Relaxed point defects in Tm5Te8 (C2/m)

Each is one defect in a periodic cell, named by the atoms that it adds and removes. Nearby atoms may have rearranged, and its site needn't be the most stable one. Unless it was free, the lattice is the bulk crystal's, which may come from another functional.

One Te vacancy (Te31Tm20), relaxed in r2SCAN+rVV10:
51
Lattice="-6.9381 8.4924 7.3365 6.9381 8.4924 -7.3365 -7.1951 -8.4924 -7.3322" pbc="T T T"
Te -2.11 0 -12.283
Te 1.754 4.174 -9.775
Te -1.903 2.159 -8.623
Te -1.894 6.322 -8.592
Te 5.185 6.421 -8.583
Tm -3.849 -4.232 -7.429
Tm -3.849 4.232 -7.429
Tm -0.096 4.233 -7.438
Tm -7.138 0 -7.337
Tm -3.46 0 -7.261
Tm -7.181 8.492 -7.298
Tm -3.459 8.492 -7.246
Te -5.43 -2.08 -6.077
Te -5.43 2.08 -6.077
Te 1.623 2.144 -6.11
Te 1.62 6.305 -6.112
Te -5.393 6.423 -5.999
Te -1.857 4.092 -5.005
Te -8.846 -4.244 -4.863
Te -1.765 0 -4.861
Te -8.846 4.244 -4.863
Te -8.941 0 -4.844
Te -1.776 8.492 -4.815
Tm -3.353 6.235 -3.829
Tm -3.353 10.75 -3.829
Tm -3.606 -1.989 -3.651
Tm -3.606 1.989 -3.651
Tm 3.439 6.261 -3.692
Tm 3.439 10.724 -3.692
Te -5.446 0 -2.454
Te 1.614 4.243 -2.463
Te 1.614 12.741 -2.463
Te -5.184 4.318 -2.439
Te 1.826 8.492 -2.391
Te -8.832 2.17 -1.256
Te -8.841 6.334 -1.287
Te -1.847 6.486 -1.253
Te -1.847 10.499 -1.253
Te -1.753 2.071 -1.246
Tm -3.723 0 -0.068
Tm -7.034 4.259 -0.101
Tm -3.335 4.246 0.07
Tm -3.335 12.739 0.07
Tm -3.575 8.492 0.227
Te -5.318 2.188 1.225
Te -5.315 6.349 1.227
Te -12.331 2.07 1.338
Te -8.795 4.401 2.332
Tm -3.49 6.254 3.69
Tm -3.49 10.731 3.69
Te -5.105 8.492 4.977
